Relaxed structures from a DFT study of N on O's site in amorphous In-Ga-Zn oxide (In:Ga:Zn = 1:1:4)

They can include metastable forms and reference structures, such as a clean host or a free molecule. Learned potentials proposed many of the starting structures, and made any amorphous part.

A periodic cell (Ga12In12NO83Zn48, charge +1), relaxed in r2SCAN:
156
Lattice="12.5053 0 0 0 12.5053 0 0 0 12.5053" pbc="T T T"
Zn 11.158 7.014 0.221
O 8.533 9.643 0.294
O 1.339 1.712 0.352
O 5.588 11.101 0.459
Ga 3.655 5.17 0.579
In 7.746 5.526 0.594
O 9.867 5.595 0.615
Zn 3.459 8.527 0.562
O 5.423 8.093 0.788
O 10.576 12.177 0.832
Zn 6.719 9.56 0.861
O 1.741 5.195 0.969
O 6.053 2.827 1.137
Ga 7.524 1.738 1.213
O 0.545 11.086 1.238
In 10.911 1.744 1.345
Zn 0.753 9.198 1.339
Zn 1.236 3.359 1.363
Zn 1.584 0.223 1.629
O 9.037 2.688 1.685
O 2.3 8.214 2.084
O 3.423 0.261 2.228
O 11.867 3.524 2.185
Zn 10.694 5.037 2.349
Zn 1.15 6.513 2.274
O 11.699 6.739 2.25
In 5.332 11.922 2.329
O 4.259 5.223 2.373
Zn 5.368 6.959 2.418
O 7.026 5.925 2.462
Zn 5.893 4.11 2.553
O 7.066 0.624 2.682
O 12.417 0.841 2.748
O 6.841 9.99 2.723
In 11.51 11.43 2.829
O 12.066 9.338 3.244
O 1.989 3.137 3.313
O 9.148 8.042 3.522
Zn 8.854 3.203 3.618
Ga 10.986 7.837 3.561
O 9.579 11.146 3.618
Zn 3.039 1.483 3.687
Ga 8.42 9.738 3.654
Zn 3.083 4.652 3.941
O 9.575 4.982 3.95
Zn 2.884 8.063 3.936
Zn 8.673 0.29 3.987
In 12.497 2.719 3.992
O 6.967 3.44 4.007
Zn 8.158 6.324 4.001
O 9.988 1.716 4.11
O 4.848 7.852 4.076
Zn 6.244 1.619 4.232
O 1.845 6.316 4.164
Zn 5.699 9.538 4.267
O 5.186 11.433 4.408
O 4.525 2.252 4.63
Zn 0.566 9.588 4.96
O 11.375 6.881 5.087
O 2.549 9.565 5.132
O 2.423 0.298 5.185
O 7.423 9.798 5.282
Zn 3.487 11.25 5.3
O 12.251 11.339 5.258
O 12.263 4.416 5.441
O 7.428 0.697 5.519
Zn 5.99 4.163 5.52
O 4.216 5.109 5.516
Ga 0.588 6.211 5.544
O 6.993 6.015 5.613
O 12.356 1.766 5.801
Zn 10.339 4.918 5.771
Zn 5.125 6.848 5.76
Ga 0.801 0.192 6
Zn 10.418 1.639 6.009
O 0.694 8.155 6.327
O 10.018 9.285 6.368
In 6.371 11.645 6.403
Zn 4.098 1.957 6.454
Zn 10.786 11.055 6.554
O 9.412 3.225 6.733
Zn 11.17 7.837 6.805
Ga 8.299 9.24 6.843
O 2.385 2.945 6.931
O 5.98 2.954 7.031
Zn 0.442 3.36 7.021
O 4.645 10.537 6.952
O 9.817 0.167 7.097
Zn 3.093 4.718 7.057
O 1.326 5.657 7.229
In 2.505 8.855 7.21
Ga 7.862 6.172 7.26
O 9.722 6.167 7.259
O 4.349 7.744 7.317
In 7.827 1.854 7.354
O 7.428 7.894 7.712
O 0.927 0.26 7.809
O 7.335 10.433 7.856
O 3.915 0.853 8.041
O 6.599 0.422 8.281
Zn 2.145 1.607 8.371
In 5.729 9.064 8.426
O 11.358 10.71 8.435
Zn 3.832 11.502 8.479
Zn 10.114 3.4 8.58
O 7.068 5.218 8.579
O 11.993 3.088 8.666
Zn 5.627 3.945 8.669
O 11.847 7.458 8.691
O 2.288 10.381 8.664
Ga 0.935 6.459 8.841
O 3.895 4.861 8.879
Zn 3.948 6.757 9.094
Zn 0.571 11.452 9.12
O 9.019 1.843 9.248
Zn 10.422 6.327 9.218
O 2.215 7.755 9.171
In 10.19 12.48 9.17
Zn 5.16 1.126 9.515
Zn 7.2 11.546 9.504
O 5.332 10.766 9.811
O 9.808 4.775 9.942
In 11.267 9.198 9.869
O 5.246 7.788 10.027
O 9.134 9.776 10.041
O 2.006 2.358 10.12
O 6.033 2.713 10.153
Zn 7.901 5.31 10.234
Zn 2.672 4.181 10.257
O 1.087 5.369 10.306
O 11.921 0.259 10.425
Zn 2.058 9.358 10.391
N 8.884 11.226 10.373
In 12.497 2.274 10.531
Zn 7.875 2.121 10.775
O 0.299 10.216 10.789
O 4.106 0.404 11.041
O 10.303 7.637 10.983
Ga 8.706 8.504 11.405
O 7.55 7.031 11.478
Ga 4.517 11.172 11.482
O 7.971 3.976 11.682
Ga 5.486 7.095 11.677
Zn 2.947 1.695 11.809
Zn 9.985 4.11 11.796
O 3.194 9.925 11.803
Zn 5.582 3.431 11.873
Zn 1.454 6.456 11.852
O 11.183 2.718 12.008
O 3.583 3.662 11.974
O 3.445 6.753 12.033
Zn 12.117 11.642 12.069
O 7.889 0.81 12.193
Zn 8.944 11.627 12.322
O 5.648 5.391 12.407
O 0.335 7.865 12.471

A periodic cell (Ga12In12NO83Zn48, charge +1), relaxed in HSE06:
156
Lattice="12.5053 0 0 0 12.5053 0 0 0 12.5053" pbc="T T T"
Zn 11.155 7.024 0.224
O 8.519 9.65 0.279
O 1.358 1.701 0.386
O 5.555 11.101 0.481
Ga 3.658 5.171 0.573
In 7.755 5.543 0.577
O 9.867 5.599 0.619
Zn 3.468 8.527 0.551
O 5.428 8.09 0.777
O 10.581 12.186 0.813
Zn 6.71 9.574 0.867
O 1.75 5.191 0.971
O 6.067 2.821 1.129
Ga 7.525 1.724 1.214
O 0.534 11.085 1.233
In 10.925 1.746 1.328
Zn 0.756 9.2 1.342
Zn 1.24 3.354 1.38
Zn 1.583 0.212 1.645
O 9.049 2.645 1.689
O 2.309 8.226 2.079
O 11.864 3.514 2.197
O 3.414 0.247 2.27
Zn 1.155 6.526 2.261
O 11.699 6.748 2.256
In 5.314 11.931 2.337
Zn 10.705 5.042 2.353
O 4.266 5.217 2.361
O 7.04 5.921 2.441
Zn 5.378 6.952 2.409
Zn 5.909 4.11 2.533
O 7.046 0.618 2.68
O 12.386 0.832 2.748
O 6.856 9.97 2.727
In 11.49 11.428 2.788
O 12.056 9.352 3.248
O 1.98 3.131 3.333
O 9.159 8.042 3.534
Zn 8.854 3.195 3.614
Ga 10.993 7.842 3.565
O 9.579 11.143 3.59
Zn 3.041 1.482 3.722
Ga 8.429 9.733 3.652
Zn 3.081 4.663 3.932
O 9.577 4.974 3.948
Zn 2.894 8.067 3.929
Zn 8.665 0.281 3.984
In 12.493 2.709 3.991
O 6.962 3.438 3.999
Zn 8.16 6.312 3.992
O 9.964 1.707 4.134
O 4.856 7.848 4.069
Zn 6.254 1.618 4.244
O 1.843 6.321 4.157
Zn 5.717 9.533 4.264
O 5.186 11.418 4.397
O 4.535 2.234 4.657
Zn 0.569 9.607 4.962
O 11.386 6.887 5.086
O 2.551 9.559 5.135
O 2.416 0.289 5.208
O 7.437 9.808 5.281
Zn 3.488 11.246 5.286
O 12.258 11.34 5.297
O 12.263 4.417 5.436
O 7.421 0.677 5.533
Zn 5.987 4.152 5.521
O 4.213 5.103 5.517
Ga 0.591 6.211 5.536
O 6.995 6.006 5.612
O 12.354 1.767 5.791
Zn 10.34 4.914 5.769
Zn 5.122 6.84 5.754
Ga 0.798 0.198 6.018
Zn 10.414 1.636 6.019
O 0.698 8.161 6.324
O 10.01 9.284 6.393
In 6.377 11.633 6.408
Zn 4.104 1.97 6.481
Zn 10.786 11.053 6.567
O 9.392 3.211 6.744
Zn 11.18 7.845 6.798
Ga 8.29 9.235 6.839
O 4.662 10.543 6.95
O 2.385 2.95 6.958
O 5.994 2.955 7.043
Zn 0.441 3.354 7.011
O 9.816 0.165 7.113
Zn 3.086 4.725 7.062
O 1.326 5.674 7.22
In 2.498 8.853 7.202
Ga 7.857 6.17 7.256
O 9.713 6.163 7.255
O 4.342 7.76 7.31
In 7.823 1.839 7.358
O 7.407 7.89 7.686
O 0.915 0.285 7.824
O 7.322 10.414 7.856
O 3.92 0.852 8.062
O 6.605 0.412 8.283
Zn 2.159 1.606 8.39
In 5.722 9.06 8.42
O 11.348 10.707 8.449
Zn 3.844 11.494 8.475
Zn 10.093 3.394 8.584
O 7.076 5.229 8.586
O 2.283 10.386 8.635
O 11.977 3.106 8.656
Zn 5.637 3.956 8.676
O 11.846 7.464 8.692
Ga 0.939 6.476 8.829
O 3.899 4.871 8.877
Zn 3.946 6.77 9.089
Zn 0.558 11.451 9.102
Zn 10.423 6.326 9.198
O 2.215 7.768 9.157
In 10.174 12.467 9.172
O 9.015 1.829 9.253
Zn 5.169 1.124 9.527
Zn 7.194 11.526 9.501
O 5.325 10.757 9.82
O 9.814 4.783 9.944
In 11.266 9.197 9.864
O 5.259 7.784 10.02
O 1.973 2.368 10.135
O 9.146 9.786 10.05
O 6.037 2.718 10.156
Zn 2.666 4.183 10.25
Zn 7.912 5.311 10.238
O 1.097 5.391 10.289
O 11.896 0.267 10.415
Zn 2.059 9.383 10.372
N 8.889 11.207 10.36
In 12.465 2.271 10.492
Zn 7.874 2.126 10.78
O 0.288 10.213 10.778
O 4.102 0.406 11.05
O 10.308 7.656 10.986
Ga 8.711 8.512 11.402
O 7.561 7.039 11.475
Ga 4.509 11.178 11.488
O 7.986 3.982 11.691
Ga 5.49 7.097 11.672
Zn 2.935 1.706 11.806
Zn 9.998 4.119 11.799
O 3.193 9.927 11.793
Zn 5.584 3.439 11.876
Zn 1.462 6.447 11.852
O 11.215 2.736 12.008
O 3.589 3.672 11.965
O 3.454 6.75 12.032
Zn 12.118 11.644 12.055
O 7.876 0.804 12.191
Zn 8.939 11.63 12.309
O 5.664 5.399 12.399
O 0.345 7.85 12.488

A periodic cell (Ga12In12NO83Zn48, net moment 1 μB), relaxed in r2SCAN:
156
Lattice="12.5053 0 0 0 12.5053 0 0 0 12.5053" pbc="T T T"
O 0.535 7.776 0.13
O 1.273 1.803 0.274
Zn 11.18 7.251 0.408
Zn 3.51 8.472 0.542
Ga 3.713 5.154 0.597
In 7.825 5.444 0.59
O 9.947 5.653 0.567
O 5.358 11.048 0.613
O 5.438 8.019 0.796
O 10.54 12.154 0.806
Zn 6.633 9.588 0.887
O 1.805 5.198 1.014
O 6.023 2.787 1.141
Ga 7.494 1.703 1.235
O 0.545 11.122 1.224
In 10.862 1.754 1.273
Zn 0.902 9.276 1.3
Zn 1.247 3.393 1.394
Zn 1.494 0.317 1.588
O 8.996 2.668 1.69
O 11.847 3.509 2.13
O 2.402 8.285 2.13
O 3.31 0.519 2.173
Zn 1.191 6.627 2.205
Zn 10.713 5.049 2.296
O 11.724 6.743 2.315
In 5.141 12.105 2.315
O 4.29 5.227 2.403
O 7.07 5.879 2.437
Zn 5.913 4.103 2.539
Zn 5.439 6.968 2.468
O 7.032 0.573 2.686
O 12.365 0.858 2.708
O 7.009 9.698 2.726
In 11.512 11.421 2.813
O 12.092 9.344 3.273
O 1.938 3.187 3.352
Zn 8.836 3.203 3.615
Ga 11.046 7.828 3.64
O 9.214 8.004 3.626
O 9.6 11.155 3.615
Zn 2.968 1.558 3.786
Ga 8.504 9.703 3.764
Zn 3.042 4.729 3.932
O 9.599 4.965 3.899
Zn 8.684 0.287 4.002
In 12.422 2.725 3.971
O 6.946 3.365 3.986
Zn 8.175 6.3 3.988
Zn 2.939 8.089 3.985
O 9.995 1.732 4.104
O 4.896 7.867 4.119
O 1.829 6.37 4.171
Zn 5.782 9.567 4.231
Zn 6.239 1.555 4.264
O 5.16 11.409 4.293
O 4.532 2.22 4.695
Zn 0.605 9.62 4.966
O 2.422 0.243 5.169
O 11.396 6.861 5.164
O 2.566 9.569 5.2
O 12.224 11.333 5.269
O 12.261 4.387 5.448
O 7.484 9.929 5.356
Zn 3.555 11.233 5.35
O 7.457 0.693 5.543
Zn 5.872 4.087 5.459
O 4.153 5.126 5.544
O 6.911 5.866 5.485
Ga 0.595 6.175 5.561
Zn 10.332 4.949 5.736
O 12.381 1.748 5.779
Zn 5.13 6.866 5.811
Ga 0.802 0.164 5.991
Zn 10.432 1.699 6
O 0.677 8.182 6.351
O 10.005 9.275 6.368
Zn 4.137 1.948 6.534
In 6.512 11.614 6.502
Zn 10.755 11.056 6.588
O 9.448 3.28 6.72
Zn 11.249 7.921 6.852
Ga 8.31 9.144 6.928
O 4.738 10.575 6.944
O 2.391 2.919 6.972
O 5.981 2.946 7.043
Zn 0.435 3.309 7.037
O 9.85 0.225 7.073
Zn 3.053 4.718 7.092
Ga 7.716 6.113 7.135
O 9.551 6.22 7.078
O 1.269 5.645 7.273
O 7.084 7.838 7.291
In 2.445 8.808 7.268
In 7.853 1.896 7.379
O 4.259 7.733 7.369
O 0.945 0.193 7.798
O 7.386 10.318 7.997
O 3.945 0.824 8.095
O 6.685 0.389 8.309
Zn 2.144 1.544 8.386
In 5.694 9.038 8.442
O 11.326 10.744 8.467
Zn 3.872 11.466 8.495
Zn 10.163 3.562 8.577
O 7.05 5.223 8.562
O 11.976 2.927 8.677
Zn 5.622 3.932 8.687
O 2.338 10.34 8.703
O 11.771 7.441 8.771
O 3.902 4.865 8.89
Ga 0.808 6.407 8.908
Zn 9.953 6.673 8.965
In 10.396 0.234 9.099
Zn 0.593 11.39 9.136
O 9.045 2.021 9.211
Zn 3.892 6.763 9.173
O 2.129 7.686 9.238
O 9.154 8.407 9.406
Zn 5.228 1.061 9.555
Zn 7.319 11.481 9.576
O 5.367 10.774 9.848
O 9.904 5.021 9.857
In 11.119 9.232 9.904
O 5.294 7.734 10.037
O 2.075 2.34 10.112
O 6.061 2.693 10.151
Zn 7.926 5.286 10.198
Zn 2.718 4.159 10.263
O 1.063 5.264 10.33
N 9.055 11.686 10.305
O 12.077 0.279 10.436
Zn 1.993 9.288 10.43
In 0.088 2.303 10.627
Zn 7.953 2.123 10.789
O 0.272 10.172 10.776
O 4.138 0.392 11.096
Ga 8.614 8.463 11.214
O 7.593 6.915 11.501
Ga 4.495 11.137 11.501
O 8.089 3.966 11.63
Zn 10.129 4.287 11.661
Ga 5.561 7.032 11.69
Zn 2.973 1.691 11.837
Zn 1.496 6.368 11.837
O 10.372 8.525 11.78
O 3.178 9.872 11.789
O 11.076 2.705 11.915
Zn 5.591 3.381 11.865
O 3.596 3.638 11.996
O 3.492 6.697 11.998
Zn 12.062 11.584 12.032
O 7.895 9.896 12.055
O 7.81 0.807 12.193
Zn 8.918 11.643 12.234
O 5.685 5.319 12.425

A periodic cell (Ga12In12NO83Zn48, net moment 1 μB), relaxed in HSE06:
156
Lattice="12.5053 0 0 0 12.5053 0 0 0 12.5053" pbc="T T T"
O 0.532 7.759 0.152
O 1.276 1.794 0.29
Zn 11.173 7.253 0.422
Zn 3.509 8.471 0.529
Ga 3.715 5.156 0.59
In 7.827 5.466 0.581
O 9.941 5.654 0.578
O 5.35 11.057 0.609
O 5.434 8.022 0.782
O 10.543 12.167 0.796
Zn 6.622 9.598 0.89
O 1.812 5.192 1.015
O 6.033 2.787 1.136
Ga 7.492 1.698 1.238
O 0.529 11.121 1.214
In 10.872 1.758 1.268
Zn 0.9 9.279 1.299
Zn 1.241 3.39 1.402
Zn 1.478 0.317 1.595
O 9.007 2.631 1.698
O 2.402 8.299 2.121
O 3.294 0.524 2.184
O 11.844 3.5 2.154
Zn 1.191 6.637 2.191
Zn 10.719 5.051 2.306
O 11.722 6.748 2.329
In 5.113 12.124 2.293
O 4.296 5.228 2.389
O 7.08 5.875 2.424
Zn 5.923 4.106 2.525
Zn 5.452 6.971 2.457
O 7.003 0.568 2.678
O 12.337 0.848 2.711
O 7.03 9.615 2.724
In 11.486 11.418 2.768
O 12.079 9.36 3.279
O 1.933 3.182 3.363
Zn 8.835 3.191 3.616
O 9.589 11.144 3.575
Ga 11.057 7.833 3.652
O 9.231 7.996 3.653
Zn 2.971 1.556 3.807
Ga 8.512 9.686 3.759
Zn 3.045 4.739 3.918
O 9.599 4.952 3.904
Zn 8.669 0.269 4.001
In 12.432 2.72 3.975
O 6.939 3.363 3.982
Zn 8.179 6.288 3.984
Zn 2.945 8.095 3.971
O 9.965 1.711 4.125
O 4.897 7.863 4.112
O 1.829 6.372 4.164
Zn 5.791 9.568 4.214
O 5.134 11.385 4.231
Zn 6.246 1.55 4.27
O 4.538 2.197 4.713
Zn 0.609 9.641 4.966
O 2.413 0.236 5.182
O 11.41 6.864 5.17
O 2.568 9.565 5.197
O 7.493 9.944 5.349
Zn 3.558 11.231 5.32
O 12.23 11.334 5.311
O 12.265 4.388 5.446
Zn 5.882 4.081 5.466
O 4.157 5.116 5.54
O 6.918 5.863 5.495
O 7.446 0.674 5.557
Ga 0.6 6.174 5.552
Zn 10.335 4.941 5.736
O 12.377 1.751 5.772
Zn 5.128 6.858 5.796
Ga 0.8 0.172 6.007
Zn 10.428 1.689 6.006
O 0.685 8.194 6.348
O 10.003 9.273 6.384
In 6.529 11.609 6.528
Zn 4.142 1.958 6.551
Zn 10.761 11.05 6.606
O 9.433 3.261 6.732
Zn 11.266 7.932 6.849
Ga 8.303 9.145 6.909
O 4.761 10.588 6.925
O 2.393 2.922 6.989
Zn 0.438 3.309 7.03
O 9.849 0.219 7.088
O 5.997 2.947 7.055
Zn 3.053 4.721 7.091
Ga 7.72 6.114 7.138
O 9.551 6.203 7.081
O 1.281 5.665 7.259
O 7.094 7.838 7.285
In 2.447 8.808 7.253
In 7.852 1.887 7.388
O 4.265 7.751 7.359
O 0.935 0.217 7.811
O 7.383 10.299 7.999
O 3.95 0.824 8.108
O 6.692 0.384 8.315
Zn 2.158 1.547 8.398
In 5.699 9.026 8.432
O 11.305 10.732 8.491
Zn 3.884 11.459 8.474
Zn 10.15 3.551 8.584
O 7.053 5.243 8.572
O 11.98 2.974 8.679
Zn 5.634 3.947 8.692
O 2.332 10.347 8.663
O 11.784 7.444 8.771
O 3.905 4.872 8.887
Ga 0.825 6.422 8.893
Zn 9.977 6.662 8.956
In 10.361 0.203 9.107
Zn 0.572 11.39 9.116
O 9.043 2.004 9.217
Zn 3.897 6.772 9.163
O 2.139 7.702 9.218
O 9.178 8.388 9.436
Zn 5.227 1.067 9.564
Zn 7.294 11.46 9.584
O 5.352 10.762 9.843
O 9.892 5.019 9.863
In 11.129 9.214 9.913
O 5.304 7.733 10.03
O 2.048 2.347 10.123
O 6.061 2.699 10.154
Zn 7.929 5.297 10.209
Zn 2.712 4.16 10.257
O 1.079 5.293 10.315
N 9.032 11.679 10.316
O 12.039 0.29 10.424
Zn 2.006 9.318 10.397
In 0.061 2.297 10.596
Zn 7.947 2.131 10.794
O 0.272 10.174 10.761
O 4.132 0.392 11.101
Ga 8.631 8.467 11.231
O 7.599 6.927 11.51
Ga 4.489 11.141 11.497
O 8.089 3.976 11.645
Zn 10.124 4.289 11.668
Ga 5.563 7.038 11.685
Zn 2.96 1.702 11.834
Zn 1.501 6.364 11.842
O 10.385 8.545 11.797
O 3.178 9.876 11.778
O 11.119 2.737 11.936
Zn 5.594 3.394 11.87
O 3.603 3.647 11.988
O 3.496 6.695 11.995
Zn 12.058 11.587 12.016
O 7.904 9.888 12.072
O 7.802 0.811 12.196
Zn 8.902 11.645 12.251
O 5.693 5.332 12.418

A periodic cell (Ga12In12NO83Zn48, charge -1), relaxed in r2SCAN:
156
Lattice="12.5053 0 0 0 12.5053 0 0 0 12.5053" pbc="T T T"
O 0.535 7.753 0.132
O 1.272 1.917 0.291
Zn 11.136 7.364 0.45
Ga 3.695 5.173 0.645
In 7.851 5.437 0.618
O 9.963 5.666 0.567
Zn 3.614 8.438 0.581
O 5.16 10.91 0.636
Zn 1.178 9.469 0.742
O 5.511 8.011 0.785
Zn 6.668 9.662 0.82
O 10.538 12.205 0.787
O 1.792 5.273 1.065
Ga 7.484 1.674 1.223
O 6 2.745 1.151
O 0.554 11.188 1.194
In 10.832 1.775 1.299
Zn 1.221 3.481 1.452
Zn 1.444 0.392 1.589
O 8.956 2.669 1.705
O 3.277 0.622 2.139
Zn 1.112 6.836 2.136
O 2.39 8.404 2.08
O 11.81 3.538 2.151
In 5.072 12.132 2.246
Zn 10.712 5.113 2.319
O 4.293 5.234 2.434
O 11.652 6.832 2.359
Zn 5.906 4.082 2.541
O 7.067 5.847 2.461
Zn 5.47 6.978 2.479
O 6.989 0.545 2.665
O 12.336 0.878 2.725
O 7.007 9.677 2.672
In 11.512 11.389 2.783
O 1.906 3.231 3.386
O 11.973 9.382 3.416
Zn 8.815 3.214 3.645
O 9.561 11.155 3.555
O 9.146 7.982 3.678
Ga 8.481 9.699 3.748
Zn 2.961 1.619 3.787
Ga 10.99 7.854 3.771
Zn 2.965 4.833 3.921
O 9.581 4.972 3.912
Zn 2.896 8.146 3.934
Zn 8.652 0.269 3.967
In 12.387 2.76 3.999
O 6.918 3.336 4.005
Zn 8.132 6.283 4.042
O 9.948 1.714 4.11
O 4.865 7.883 4.103
O 1.766 6.437 4.156
Zn 5.747 9.595 4.165
O 5.114 11.428 4.21
Zn 6.226 1.515 4.272
O 4.532 2.216 4.732
Zn 0.617 9.665 4.956
O 2.449 0.323 5.217
O 2.573 9.621 5.181
O 11.344 6.918 5.306
O 7.426 9.932 5.327
Zn 3.555 11.279 5.329
O 12.237 11.386 5.264
Zn 5.78 4.045 5.455
O 12.228 4.402 5.471
O 6.835 5.835 5.508
O 7.457 0.666 5.572
O 4.09 5.134 5.553
Ga 0.555 6.235 5.602
Zn 10.34 5.08 5.74
O 12.345 1.763 5.797
Zn 5.089 6.877 5.802
Ga 0.802 0.196 5.999
Zn 10.386 1.649 5.997
O 0.779 8.144 6.305
O 9.968 9.297 6.308
Zn 4.056 1.89 6.546
In 6.506 11.601 6.534
Zn 10.782 11.075 6.635
O 9.413 3.228 6.708
Ga 8.284 9.099 6.86
O 4.726 10.615 6.914
O 2.333 2.88 7.032
O 5.944 2.917 7.062
Zn 0.37 3.282 7.079
Zn 3.001 4.682 7.095
Zn 11.503 8.376 7.11
O 9.963 0.219 7.216
Ga 7.615 6.074 7.178
O 9.428 6.065 7.158
In 2.486 8.813 7.247
O 1.225 5.585 7.297
O 7.048 7.832 7.295
In 7.817 1.933 7.395
O 4.289 7.762 7.383
O 0.93 0.201 7.811
O 7.412 10.296 7.992
O 3.99 0.81 8.15
O 11.744 10.201 8.121
O 6.826 0.326 8.408
Zn 2.158 1.497 8.459
Zn 10.09 3.683 8.527
In 5.717 9.066 8.529
Zn 3.81 11.446 8.48
O 6.953 5.215 8.63
O 11.832 2.747 8.732
Zn 5.584 3.862 8.728
O 2.298 10.298 8.688
O 11.792 7.4 8.821
O 3.895 4.856 8.872
Ga 0.782 6.37 8.932
Zn 9.995 6.745 8.915
Zn 3.919 6.755 9.145
Zn 0.578 11.317 9.078
In 10.627 0.678 9.182
O 8.991 2.12 9.233
O 2.141 7.624 9.242
Zn 8.072 11.578 9.271
O 9.095 8.4 9.416
Zn 5.298 0.888 9.642
O 5.054 10.649 9.841
O 9.912 5.074 9.863
O 5.326 7.675 10.05
In 10.831 9.632 9.956
O 2.141 2.372 10.137
O 6.002 2.625 10.188
Zn 7.951 5.336 10.197
N 9.711 11.52 10.192
Zn 2.776 4.185 10.287
O 12.333 0.36 10.441
O 1.052 5.194 10.354
Zn 1.859 9.223 10.363
Zn 7.912 2.166 10.809
In 0.193 2.41 10.758
O 0.202 10.197 10.808
O 4.113 0.35 11.178
Ga 8.566 8.482 11.219
O 7.598 6.912 11.538
Ga 4.316 11.052 11.503
O 8.085 3.989 11.629
Zn 10.138 4.314 11.648
Ga 5.588 6.989 11.701
Zn 1.497 6.347 11.829
Zn 3.006 1.713 11.891
O 11.037 2.691 11.901
Zn 5.582 3.387 11.886
O 10.286 8.614 11.851
O 2.919 9.822 11.885
O 7.801 10.009 11.874
O 3.59 3.662 12.044
O 3.507 6.69 12.017
Zn 8.983 11.709 12.014
Zn 12.027 11.69 11.996
O 7.809 0.798 12.162
O 5.697 5.298 12.471

A periodic cell (Ga12In12NO83Zn48, charge -1), relaxed in HSE06:
156
Lattice="12.5053 0 0 0 12.5053 0 0 0 12.5053" pbc="T T T"
O 0.533 7.747 0.131
O 1.265 1.91 0.29
Zn 11.135 7.373 0.458
Ga 3.693 5.169 0.638
In 7.853 5.459 0.612
O 9.956 5.673 0.579
Zn 3.599 8.429 0.561
O 5.161 10.932 0.619
Zn 1.178 9.474 0.726
O 5.495 8.015 0.774
Zn 6.649 9.669 0.825
O 10.537 12.22 0.788
O 6.01 2.743 1.148
O 1.794 5.264 1.062
Ga 7.485 1.668 1.231
O 0.538 11.188 1.181
In 10.838 1.782 1.307
Zn 1.213 3.473 1.455
Zn 1.425 0.393 1.591
O 8.964 2.638 1.719
O 3.261 0.633 2.134
Zn 1.115 6.838 2.127
O 2.387 8.41 2.067
O 11.809 3.534 2.18
In 5.043 12.152 2.216
Zn 10.718 5.12 2.326
O 4.296 5.232 2.419
O 7.074 5.845 2.449
O 11.655 6.841 2.365
Zn 5.914 4.084 2.528
Zn 5.477 6.977 2.467
O 6.959 0.541 2.658
O 12.311 0.871 2.727
O 7.028 9.608 2.666
In 11.485 11.389 2.738
O 1.905 3.227 3.39
O 11.959 9.406 3.418
O 9.549 11.146 3.522
Zn 8.815 3.204 3.656
O 9.162 7.977 3.701
Ga 8.488 9.685 3.743
Zn 2.965 1.613 3.798
Ga 11.002 7.865 3.772
Zn 2.972 4.839 3.913
O 9.582 4.963 3.915
Zn 2.906 8.155 3.917
Zn 8.636 0.25 3.969
In 12.404 2.767 4.009
O 6.91 3.335 4.002
Zn 8.136 6.274 4.035
O 9.916 1.692 4.133
O 4.869 7.877 4.095
Zn 5.758 9.596 4.145
O 5.073 11.395 4.133
O 1.775 6.441 4.153
Zn 6.231 1.512 4.276
O 4.536 2.192 4.746
Zn 0.617 9.686 4.955
O 2.431 0.312 5.211
O 2.572 9.614 5.176
O 11.366 6.921 5.294
O 7.432 9.943 5.321
Zn 3.554 11.277 5.296
O 12.238 11.386 5.304
Zn 5.799 4.041 5.468
O 12.24 4.405 5.479
O 4.101 5.123 5.55
O 6.848 5.836 5.52
O 7.438 0.645 5.585
Ga 0.571 6.25 5.6
Zn 10.364 5.109 5.727
O 12.34 1.766 5.788
Zn 5.092 6.868 5.788
Ga 0.798 0.202 6.009
Zn 10.381 1.65 6.007
O 0.781 8.161 6.306
O 9.969 9.295 6.322
Zn 4.063 1.9 6.563
Zn 10.782 11.074 6.647
In 6.521 11.595 6.564
O 9.382 3.2 6.73
Ga 8.281 9.101 6.842
O 4.738 10.64 6.881
O 2.334 2.881 7.043
O 5.956 2.913 7.076
Zn 0.369 3.274 7.08
Zn 3.006 4.681 7.093
Zn 11.518 8.395 7.133
O 9.96 0.217 7.231
O 9.442 6.048 7.165
Ga 7.635 6.072 7.183
In 2.494 8.812 7.23
O 1.253 5.612 7.281
O 7.071 7.828 7.302
In 7.813 1.916 7.408
O 4.3 7.783 7.373
O 0.929 0.215 7.815
O 7.408 10.276 7.996
O 3.992 0.805 8.159
O 11.717 10.201 8.15
O 6.832 0.315 8.419
Zn 2.169 1.497 8.466
Zn 10.076 3.67 8.536
In 5.729 9.043 8.531
Zn 3.826 11.432 8.46
O 6.969 5.224 8.634
O 11.83 2.765 8.735
Zn 5.599 3.878 8.732
O 2.295 10.303 8.652
O 11.809 7.386 8.813
O 3.901 4.859 8.87
Ga 0.805 6.383 8.915
Zn 10.021 6.736 8.92
Zn 3.922 6.76 9.134
Zn 0.569 11.314 9.057
In 10.589 0.657 9.192
O 2.154 7.64 9.223
O 8.987 2.103 9.25
Zn 8.053 11.546 9.295
O 9.124 8.386 9.456
Zn 5.292 0.906 9.644
O 5.047 10.621 9.829
O 9.899 5.07 9.872
O 5.339 7.659 10.044
In 10.818 9.649 9.981
O 2.115 2.376 10.143
O 6.004 2.634 10.194
Zn 7.951 5.347 10.21
N 9.699 11.512 10.21
Zn 2.771 4.183 10.279
O 1.071 5.217 10.336
Zn 1.865 9.246 10.335
O 12.293 0.369 10.428
In 0.171 2.398 10.74
Zn 7.905 2.175 10.823
O 0.2 10.203 10.8
O 4.099 0.342 11.168
Ga 8.577 8.488 11.244
Ga 4.317 11.05 11.488
O 8.083 4 11.649
O 7.601 6.923 11.552
Zn 10.133 4.32 11.657
Ga 5.587 6.991 11.701
Zn 1.496 6.341 11.832
Zn 2.991 1.717 11.881
O 11.073 2.725 11.934
Zn 5.585 3.398 11.894
O 10.284 8.649 11.89
O 2.922 9.824 11.871
O 7.793 10.005 11.881
O 3.596 3.664 12.037
O 3.509 6.681 12.012
Zn 8.97 11.709 12.032
Zn 12.016 11.694 11.983
O 7.804 0.801 12.17
O 5.703 5.308 12.47
